Relaxed surfaces of CaHf2O5 (P21/c)

Miller indices refer to the conventional cell with roughly a = 6.5 Å, b = 5.8 Å, c = 9.4 Å, beta = 89.3°. A slab's termination, or an adsorbate's site, needn't be the most stable one. Unless it was free, the lattice is the bulk crystal's, which may come from another functional.

A (010) slab (8 Ca, 16 Hf and 40 O atoms), relaxed in r2SCAN with the first 24 atoms held:
64
Lattice="6.52 0 0 0.1123 9.3616 0 0 0 25.9585" pbc="T T F"
O 1.401 4.653 11.202
Hf 1.738 9.312 11.176
Ca 3.43 6.27 11.319
Hf 0.119 6.34 11.489
Hf 6.514 3.022 11.571
Ca 3.203 3.092 11.741
Hf 4.894 0.05 11.885
O 5.232 4.708 11.859
O 0.227 0.993 12.41
O 3.087 0.79 12.49
O 1.478 7.661 12.541
O 5.117 7.385 12.653
O 5.061 2.704 13.306
O 1.422 2.98 13.417
O 3.143 5.471 13.468
O 0.284 5.673 13.549
O 5.175 0.027 14.1
Hf 4.95 4.731 14.074
Ca 3.259 7.773 14.217
Hf 6.57 7.703 14.387
Hf 0.062 1.659 14.469
Ca 3.373 1.589 14.639
Hf 1.682 4.631 14.783
O 1.457 9.334 14.757
O 5.055 2.761 7.617
O 3.209 5.62 7.696
O 6.582 5.849 7.684
O 1.515 2.84 7.831
O 5.219 9.161 8.129
Hf 4.91 4.7 8.328
Ca 3.302 7.78 8.437
Hf 6.525 1.792 8.626
O 1.444 9.274 8.561
Ca 3.323 1.702 8.657
Hf 6.507 7.723 8.666
Hf 1.688 4.681 8.842
O 6.364 3.75 9.54
O 3.439 3.964 9.622
O 5.177 6.413 9.733
O 1.561 6.682 9.751
O 1.475 1.877 10.389
O 5.137 1.715 10.496
O 6.428 8.433 10.63
O 3.528 8.588 10.552
O 6.372 3.752 15.328
O 3.472 3.907 15.406
O 5.193 6.395 15.463
O 1.531 6.558 15.57
O 5.121 1.733 16.225
O 1.505 2.001 16.208
O 3.495 8.645 16.336
O 6.42 8.431 16.419
Hf 1.632 0 17.116
Hf 6.451 3.042 17.292
Ca 3.379 6.383 17.302
Hf 6.581 6.473 17.333
O 1.388 4.593 17.398
Ca 3.245 3.099 17.521
Hf 4.854 0.019 17.63
O 5.163 4.48 17.829
O 1.571 7.521 18.128
O 3.153 0.939 18.263
O 6.526 1.169 18.274
O 5.111 7.442 18.341

A (101) slab (8 Ca, 16 Hf and 40 O atoms), relaxed in r2SCAN:
64
Lattice="5.7959 0 0 0 11.3445 0 0 0 26.1129" pbc="T T F"
O 1.479 6.51 7.837
O 4.949 1.416 7.922
O 3.981 7.671 7.914
Ca 2.713 1.046 8.173
O 4.295 4.917 8.244
O 2.02 10.36 8.208
Hf 5.459 6.665 8.702
Hf 2.359 8.457 8.752
Hf 5.041 3.047 9.026
Ca 5.706 10.839 9.083
O 2.987 3.013 9.21
Hf 2.496 5.213 9.168
O 0.334 8.582 9.294
O 0.639 4.509 9.428
O 0.898 1.655 10.16
O 2.11 6.868 10.242
O 3.3 9.123 10.456
O 3.967 0.768 10.617
O 5.032 6.373 10.708
O 4.791 3.205 11.059
Hf 2.72 2.461 11.262
O 2.416 4.539 11.299
Ca 0.464 8.231 11.498
Hf 0.295 4.845 11.62
Hf 3.38 10.47 11.835
Hf 5.682 1.339 11.963
O 5.473 10.554 11.953
Ca 3.263 6.833 12.112
O 1.953 0.608 12.206
O 1.034 3.007 12.73
O 1.101 6.274 12.912
O 1.957 9.265 13.005
O 3.839 2.08 13.108
O 4.694 5.07 13.201
O 4.762 8.337 13.383
O 3.843 10.736 13.907
Ca 2.533 4.511 14.001
Hf 0.113 10.005 14.149
O 0.323 0.79 14.16
Hf 2.416 0.874 14.278
Hf 5.5 6.499 14.493
Ca 5.332 3.113 14.614
O 3.38 6.806 14.814
Hf 3.076 8.884 14.851
O 1.005 8.14 15.054
O 0.764 4.971 15.404
O 1.829 10.576 15.496
O 2.496 2.221 15.657
O 3.686 4.476 15.871
O 4.898 9.69 15.953
O 5.157 6.836 16.685
O 5.462 2.762 16.819
Hf 3.299 6.131 16.945
O 2.809 8.331 16.902
Ca 0.09 0.505 17.03
Hf 0.755 8.298 17.087
Hf 3.437 2.888 17.361
Hf 0.336 4.679 17.411
O 3.776 0.984 17.905
O 1.501 6.427 17.869
Ca 3.083 10.298 17.94
O 1.815 3.674 18.199
O 0.847 9.929 18.191
O 4.317 4.835 18.276
